Relaxed structures from a DFT study of HF adsorbed on bare 4H-SiC(11-20)

They can include metastable forms and reference structures, such as a clean host or a free molecule. Learned potentials proposed many of the starting structures, and made any amorphous part.

A slab (C56FHSi56), relaxed in r2SCAN+rVV10 with the first 48 atoms held:
114
Lattice="10.6518 0 0 0 10.0683 0 0 0 26" pbc="T T F"
C 5.322 3.176 5
C 10.648 3.176 5
C 0.009 8.21 5
C 5.334 8.21 5
C 3.58 0.685 5.093
C 8.906 0.686 5.093
C 1.751 5.72 5.093
C 7.077 5.72 5.093
Si 0.177 4.915 5.233
Si 5.503 4.915 5.233
Si 5.154 9.95 5.233
Si 10.48 9.95 5.233
Si 3.742 2.418 5.278
Si 9.068 2.418 5.278
Si 1.589 7.452 5.278
Si 6.915 7.453 5.278
Si 2.654 0.008 6.533
Si 7.98 0.009 6.532
C 0.896 0.635 6.545
C 6.222 0.635 6.545
Si 0.884 2.519 6.497
Si 6.21 2.519 6.497
Si 2.677 5.043 6.533
Si 8.003 5.043 6.533
C 4.435 5.669 6.545
C 9.761 5.669 6.545
Si 4.447 7.553 6.497
Si 9.773 7.553 6.497
C 2.646 3.164 6.559
C 7.971 3.164 6.558
C 2.685 8.198 6.559
C 8.011 8.198 6.559
C 3.536 0.614 8.109
C 8.862 0.615 8.109
Si 3.553 2.506 8.117
Si 8.879 2.507 8.117
C 0.009 3.133 8.095
C 5.335 3.133 8.095
Si 0.018 5.021 8.114
Si 5.344 5.021 8.114
C 1.795 5.648 8.109
C 7.121 5.649 8.109
Si 1.778 7.54 8.117
Si 7.104 7.542 8.118
C 5.322 8.167 8.096
C 10.648 8.167 8.095
Si 5.313 10.055 8.114
Si 10.639 10.055 8.114
C 0.887 0.616 9.644
C 6.209 0.615 9.648
Si 0.883 2.509 9.643
Si 6.21 2.505 9.64
C 2.659 3.143 9.644
C 7.985 3.144 9.649
Si 2.668 5.03 9.643
Si 7.995 5.032 9.646
C 4.444 5.653 9.641
C 9.771 5.651 9.646
Si 9.774 7.547 9.646
Si 4.449 7.552 9.645
C 2.671 8.176 9.643
C 7.998 8.177 9.647
Si 2.666 10.063 9.646
Si 7.986 10.065 9.646
C 3.541 0.612 11.177
C 8.862 0.611 11.181
Si 3.547 2.496 11.17
Si 8.882 2.5 11.174
C 0.01 3.132 11.195
C 5.324 3.141 11.195
Si 0.016 5.021 11.176
Si 5.347 5.029 11.163
C 1.793 5.648 11.178
C 7.122 5.65 11.185
Si 1.779 7.542 11.172
Si 7.103 7.546 11.177
C 5.325 8.17 11.188
C 10.648 8.165 11.195
Si 5.321 10.058 11.203
Si 10.641 10.054 11.177
C 0.912 0.631 12.739
Si 6.219 2.485 12.724
C 2.655 3.167 12.722
C 7.964 3.162 12.742
C 4.434 5.667 12.721
C 9.759 5.668 12.75
C 2.692 8.193 12.724
C 8.007 8.195 12.743
Si 2.674 0.005 12.758
Si 7.966 0.011 12.762
C 6.203 0.622 12.761
Si 0.888 2.514 12.788
Si 2.674 5.046 12.751
Si 8.001 5.042 12.763
Si 4.463 7.571 12.791
Si 9.771 7.554 12.797
Si 3.651 2.385 14.049
Si 9.086 2.413 14.009
Si 1.602 7.454 14.009
Si 6.899 7.46 14.03
Si 10.497 9.946 14.048
Si 0.185 4.919 14.057
Si 5.491 5.012 14.051
C 3.604 0.666 14.178
C 8.93 0.688 14.176
C 1.761 5.718 14.197
C 7.094 5.714 14.227
C 0.008 3.18 14.284
C 5.276 3.221 14.309
C 0.02 8.207 14.287
C 5.32 8.195 14.28
Si 5.266 10 14.307
H 5.826 2.833 15.172
F 6.03 0.522 15.591

A slab (C56FHSi56), relaxed in r2SCAN+rVV10 with the first 48 atoms held:
114
Lattice="10.6518 0 0 0 10.0683 0 0 0 26" pbc="T T F"
C 5.322 3.176 5
C 10.648 3.176 5
C 0.009 8.21 5
C 5.334 8.21 5
C 3.58 0.685 5.093
C 8.906 0.686 5.093
C 1.751 5.72 5.093
C 7.077 5.72 5.093
Si 0.177 4.915 5.233
Si 5.503 4.915 5.233
Si 5.154 9.95 5.233
Si 10.48 9.95 5.233
Si 3.742 2.418 5.278
Si 9.068 2.418 5.278
Si 1.589 7.452 5.278
Si 6.915 7.453 5.278
Si 2.654 0.008 6.533
Si 7.98 0.009 6.532
C 0.896 0.635 6.545
C 6.222 0.635 6.545
Si 0.884 2.519 6.497
Si 6.21 2.519 6.497
Si 2.677 5.043 6.533
Si 8.003 5.043 6.533
C 4.435 5.669 6.545
C 9.761 5.669 6.545
Si 4.447 7.553 6.497
Si 9.773 7.553 6.497
C 2.646 3.164 6.559
C 7.971 3.164 6.558
C 2.685 8.198 6.559
C 8.011 8.198 6.559
C 3.536 0.614 8.109
C 8.862 0.615 8.109
Si 3.553 2.506 8.117
Si 8.879 2.507 8.117
C 0.009 3.133 8.095
C 5.335 3.133 8.095
Si 0.018 5.021 8.114
Si 5.344 5.021 8.114
C 1.795 5.648 8.109
C 7.121 5.649 8.109
Si 1.778 7.54 8.117
Si 7.104 7.542 8.118
C 5.322 8.167 8.096
C 10.648 8.167 8.095
Si 5.313 10.055 8.114
Si 10.639 10.055 8.114
C 0.885 0.616 9.649
C 6.213 0.619 9.643
Si 0.88 2.511 9.646
Si 6.212 2.514 9.64
C 2.658 3.146 9.646
C 7.986 3.143 9.645
Si 7.996 5.031 9.645
C 9.772 5.649 9.644
C 4.444 5.652 9.642
Si 4.442 7.547 9.643
Si 9.779 7.544 9.646
C 7.999 8.177 9.642
Si 2.659 10.059 9.645
Si 7.991 10.061 9.642
Si 2.664 5.036 9.65
C 2.667 8.175 9.652
C 3.543 0.621 11.193
C 8.859 0.613 11.179
Si 3.557 2.517 11.166
Si 8.882 2.505 11.172
C 0.01 3.129 11.193
C 5.337 3.139 11.19
Si 0.018 5.023 11.181
Si 5.343 5.03 11.17
C 1.793 5.647 11.184
C 7.121 5.647 11.181
Si 1.778 7.539 11.201
Si 7.105 7.539 11.168
C 5.322 8.165 11.191
C 10.649 8.162 11.189
Si 5.313 10.046 11.161
Si 10.637 10.044 11.181
Si 7.981 0.003 12.75
C 6.208 0.644 12.73
C 2.636 3.167 12.73
C 7.975 3.16 12.734
C 4.426 5.673 12.735
C 9.764 5.66 12.746
C 8.012 8.193 12.716
Si 2.632 10.032 12.712
C 0.894 0.625 12.763
Si 0.871 2.51 12.795
Si 6.22 2.523 12.774
Si 8.011 5.039 12.758
Si 2.651 5.067 12.786
Si 9.786 7.546 12.794
Si 4.428 7.557 12.788
C 2.667 8.177 12.751
Si 9.076 2.409 14.015
Si 3.73 2.483 14.002
Si 5.492 4.934 14.037
Si 6.935 7.449 14.003
Si 5.213 9.923 14.038
Si 0.208 4.926 14.06
Si 10.454 9.9 14.064
C 3.578 0.668 14.245
C 8.893 0.678 14.188
C 1.768 5.706 14.236
C 7.07 5.714 14.195
C 0 3.172 14.286
C 5.317 3.176 14.266
Si 1.695 7.514 14.268
C 0.002 8.177 14.263
C 5.353 8.204 14.284
H 3.073 0.307 15.146
F 2.434 8.14 15.556

A slab (C56FHSi56), relaxed in r2SCAN+rVV10 with the first 48 atoms held:
114
Lattice="10.6518 0 0 0 10.0683 0 0 0 26" pbc="T T F"
C 5.322 3.176 5
C 10.648 3.176 5
C 0.009 8.21 5
C 5.334 8.21 5
C 3.58 0.685 5.093
C 8.906 0.686 5.093
C 1.751 5.72 5.093
C 7.077 5.72 5.093
Si 0.177 4.915 5.233
Si 5.503 4.915 5.233
Si 5.154 9.95 5.233
Si 10.48 9.95 5.233
Si 3.742 2.418 5.278
Si 9.068 2.418 5.278
Si 1.589 7.452 5.278
Si 6.915 7.453 5.278
Si 2.654 0.008 6.533
Si 7.98 0.009 6.532
C 0.896 0.635 6.545
C 6.222 0.635 6.545
Si 0.884 2.519 6.497
Si 6.21 2.519 6.497
Si 2.677 5.043 6.533
Si 8.003 5.043 6.533
C 4.435 5.669 6.545
C 9.761 5.669 6.545
Si 4.447 7.553 6.497
Si 9.773 7.553 6.497
C 2.646 3.164 6.559
C 7.971 3.164 6.558
C 2.685 8.198 6.559
C 8.011 8.198 6.559
C 3.536 0.614 8.109
C 8.862 0.615 8.109
Si 3.553 2.506 8.117
Si 8.879 2.507 8.117
C 0.009 3.133 8.095
C 5.335 3.133 8.095
Si 0.018 5.021 8.114
Si 5.344 5.021 8.114
C 1.795 5.648 8.109
C 7.121 5.649 8.109
Si 1.778 7.54 8.117
Si 7.104 7.542 8.118
C 5.322 8.167 8.096
C 10.648 8.167 8.095
Si 5.313 10.055 8.114
Si 10.639 10.055 8.114
Si 2.667 -0.001 9.649
Si 7.986 -0.001 9.645
C 0.887 0.617 9.644
C 6.21 0.614 9.647
Si 0.883 2.511 9.645
Si 6.208 2.507 9.643
C 2.66 3.143 9.645
C 7.984 3.142 9.644
Si 2.667 5.029 9.645
Si 7.994 5.027 9.643
C 4.446 5.652 9.647
C 9.77 5.651 9.645
Si 4.447 7.548 9.643
Si 9.774 7.546 9.643
C 2.671 8.178 9.647
C 7.998 8.178 9.644
Si 5.322 0.006 11.203
C 3.542 0.615 11.179
C 8.863 0.613 11.178
Si 3.552 2.505 11.176
Si 8.877 2.504 11.173
C 0.006 3.132 11.193
C 5.335 3.128 11.193
Si 0.016 5.018 11.175
Si 5.346 5.012 11.172
C 1.792 5.649 11.18
C 7.12 5.646 11.182
Si 1.772 7.542 11.171
Si 7.107 7.537 11.166
C 5.334 8.178 11.193
C 10.643 8.169 11.194
Si 10.642 10.06 11.177
C 0.911 0.634 12.74
C 2.641 3.165 12.728
C 7.969 3.16 12.731
C 4.43 5.679 12.741
C 9.759 5.669 12.747
Si 4.435 7.557 12.726
C 2.687 8.203 12.731
C 8.001 8.202 12.726
Si 2.679 0.023 12.77
Si 7.971 0.022 12.758
C 6.21 0.613 12.759
Si 0.884 2.518 12.792
Si 6.207 2.5 12.795
Si 2.674 5.039 12.754
Si 8.005 5.033 12.754
Si 9.77 7.553 12.789
Si 3.713 2.408 14.033
Si 9.069 2.419 14.014
Si 5.496 4.894 14.037
Si 6.962 7.439 14.018
Si 1.578 7.454 14
Si 10.492 9.956 14.046
Si 0.179 4.914 14.059
C 3.592 0.676 14.199
C 8.925 0.689 14.179
C 1.753 5.725 14.195
C 7.065 5.714 14.193
Si 5.279 0.033 14.306
C 5.302 3.175 14.267
C 10.649 3.18 14.29
C 0.002 8.213 14.28
C 5.337 8.231 14.272
H 4.829 7.818 15.153
F 6.049 0.441 15.641
